Relaxed structures: Fm-3m TiN(100) on I4/mmm Ba2HfS4(001)

5 cells of TiN(100) on 2 of Ba2HfS4(001), with [031] along [1-10]; the film is strained by +4.0% and +4.0% in the plane and −1.4% along its normal. The learned potential PET-MAD placed the film on the substrate, for up to three pairs of terminations. DFT then relaxed up to 6 Å on each side of the interface, with the rest of the substrate held and the rest of the film rigid, and the same atoms of each slab alone.

The interface (12 Ba, 6 Hf, 30 N, 24 S and 30 Ti atoms), relaxed in r2SCAN+rVV10:
102
Lattice="4.9221 4.9221 0 -4.9221 4.9221 0 0 0 48" pbc="T T F"
S -0.003 4.919 7.075
S 4.919 4.919 7.075
Ba -2.458 2.459 7.494
Ba -2.458 7.381 7.494
S 0.004 2.459 9.635
Hf -4.921 4.92 9.594
S -2.46 4.919 9.634
Hf 0.001 4.92 9.594
S 2.462 4.919 9.634
S 0.004 7.381 9.635
Ba -2.461 2.461 11.869
Ba 2.461 2.461 11.869
S 0 0 12.187
S 0 4.922 12.187
S -2.461 2.461 14.943
S 2.461 2.461 14.943
Ba 0 0 15.261
Ba 0 4.922 15.261
Hf -2.461 2.461 17.499
S 0 2.461 17.499
Hf 2.461 2.461 17.499
S -2.461 4.922 17.499
S 2.461 4.922 17.499
S 0 7.383 17.499
Ba 0 0 19.737
Ba 0 4.922 19.737
S -2.461 2.461 20.056
S 2.461 2.461 20.056
S 0 0 22.811
S 0 4.922 22.811
Ba -2.461 2.461 23.13
Ba 2.461 2.461 23.13
S 2.46 4.922 25.224
S 0 7.384 25.332
S -0.001 2.462 25.402
Hf 0.003 4.935 25.381
Hf -0.004 9.833 25.38
S -2.462 4.923 25.502
Ba 2.437 2.637 27.554
Ba 2.485 7.208 27.555
S 4.676 4.838 27.915
S 0.242 5.008 27.915
N 1.956 3.403 30.502
N 2.947 6.461 30.5
N -1.048 4.426 30.628
Ti 3.997 4.466 30.582
N -3.896 5.44 30.629
Ti 0.904 5.398 30.581
N -0.011 7.393 30.564
Ti -0.01 2.472 30.707
Ti -2.959 3.494 30.752
Ti -1.985 6.372 30.754
N -0.011 2.471 32.646
Ti 2.006 3.497 32.635
N 3.931 4.441 32.614
N 0.97 5.424 32.613
Ti 2.895 6.369 32.633
N -2.964 3.454 32.668
Ti -0.946 4.431 32.7
Ti -3.998 5.434 32.7
N -1.98 6.411 32.669
Ti -0.011 7.392 32.663
Ti -0.011 2.47 34.731
Ti -2.99 3.443 34.738
N 1.96 3.456 34.739
Ti 3.912 4.46 34.712
Ti 0.99 5.406 34.712
Ti -1.954 6.421 34.738
N 2.941 6.409 34.739
N -0.995 4.438 34.764
N -3.949 5.426 34.764
N -0.011 7.393 34.752
N -0.009 2.47 36.805
N -2.962 3.455 36.805
Ti 1.956 3.456 36.825
Ti -0.997 4.441 36.825
N 3.929 4.439 36.805
Ti -3.95 5.425 36.825
N 0.976 5.424 36.805
N -1.977 6.408 36.805
Ti 2.94 6.41 36.825
Ti -0.013 7.394 36.825
Ti -0.01 2.471 38.884
Ti -2.964 3.455 38.884
N 1.96 3.454 38.904
N -0.993 4.439 38.904
Ti 3.927 4.439 38.884
N -3.946 5.423 38.904
Ti 0.974 5.424 38.884
Ti -1.979 6.408 38.884
N 2.945 6.408 38.904
N -0.009 7.392 38.904
Ti 1.96 3.454 40.848
Ti -0.994 4.439 40.848
Ti -3.947 5.423 40.848
Ti 2.944 6.408 40.848
Ti -0.009 7.392 40.848
N -0.007 2.471 40.995
N -2.961 3.456 40.995
N 3.93 4.44 40.995
N 0.977 5.425 40.995
N -1.976 6.409 40.995

The strained slab of Fm-3m TiN(100) alone (30 N and 30 Ti atoms), relaxed in r2SCAN+rVV10:
60
Lattice="4.9221 4.9221 0 -4.9221 4.9221 0 0 0 24" pbc="T T F"
N 1.957 3.458 6.776
N -0.996 4.443 6.776
N -3.949 5.427 6.776
N 2.942 6.412 6.776
N -0.012 7.396 6.776
Ti -0.012 2.474 6.922
Ti -2.965 3.458 6.922
Ti 3.926 4.442 6.922
Ti 0.972 5.427 6.922
Ti -1.981 6.411 6.922
N -0.012 2.474 8.864
N -2.965 3.458 8.864
Ti 1.957 3.458 8.902
Ti -0.996 4.443 8.902
N 3.926 4.443 8.864
Ti -3.95 5.427 8.902
N 0.972 5.427 8.864
N -1.981 6.412 8.864
Ti 2.941 6.412 8.902
Ti -0.012 7.396 8.902
Ti -0.012 2.474 10.949
Ti -2.965 3.459 10.949
Ti 3.926 4.443 10.949
Ti 0.972 5.428 10.949
Ti -1.981 6.412 10.949
N 1.957 3.459 10.982
N -0.996 4.443 10.982
N -3.95 5.428 10.982
N 2.941 6.412 10.982
N -0.012 7.396 10.982
N -0.01 2.474 13.029
N -2.963 3.458 13.029
Ti 1.955 3.46 13.049
Ti -0.998 4.444 13.049
N 3.928 4.443 13.029
Ti -3.951 5.429 13.049
N 0.975 5.427 13.029
N -1.979 6.412 13.029
Ti 2.939 6.413 13.049
Ti -0.014 7.398 13.049
Ti -0.012 2.474 15.109
Ti -2.965 3.458 15.109
N 1.959 3.458 15.129
N -0.994 4.442 15.129
Ti 3.926 4.443 15.109
N -3.947 5.427 15.129
Ti 0.973 5.427 15.109
Ti -1.98 6.412 15.109
N 2.943 6.411 15.129
N -0.01 7.396 15.129
Ti 1.959 3.458 17.073
Ti -0.995 4.442 17.073
Ti -3.948 5.427 17.073
Ti 2.943 6.411 17.073
Ti -0.01 7.396 17.073
N -0.009 2.475 17.22
N -2.962 3.459 17.22
N 3.929 4.444 17.22
N 0.976 5.428 17.22
N -1.977 6.413 17.22
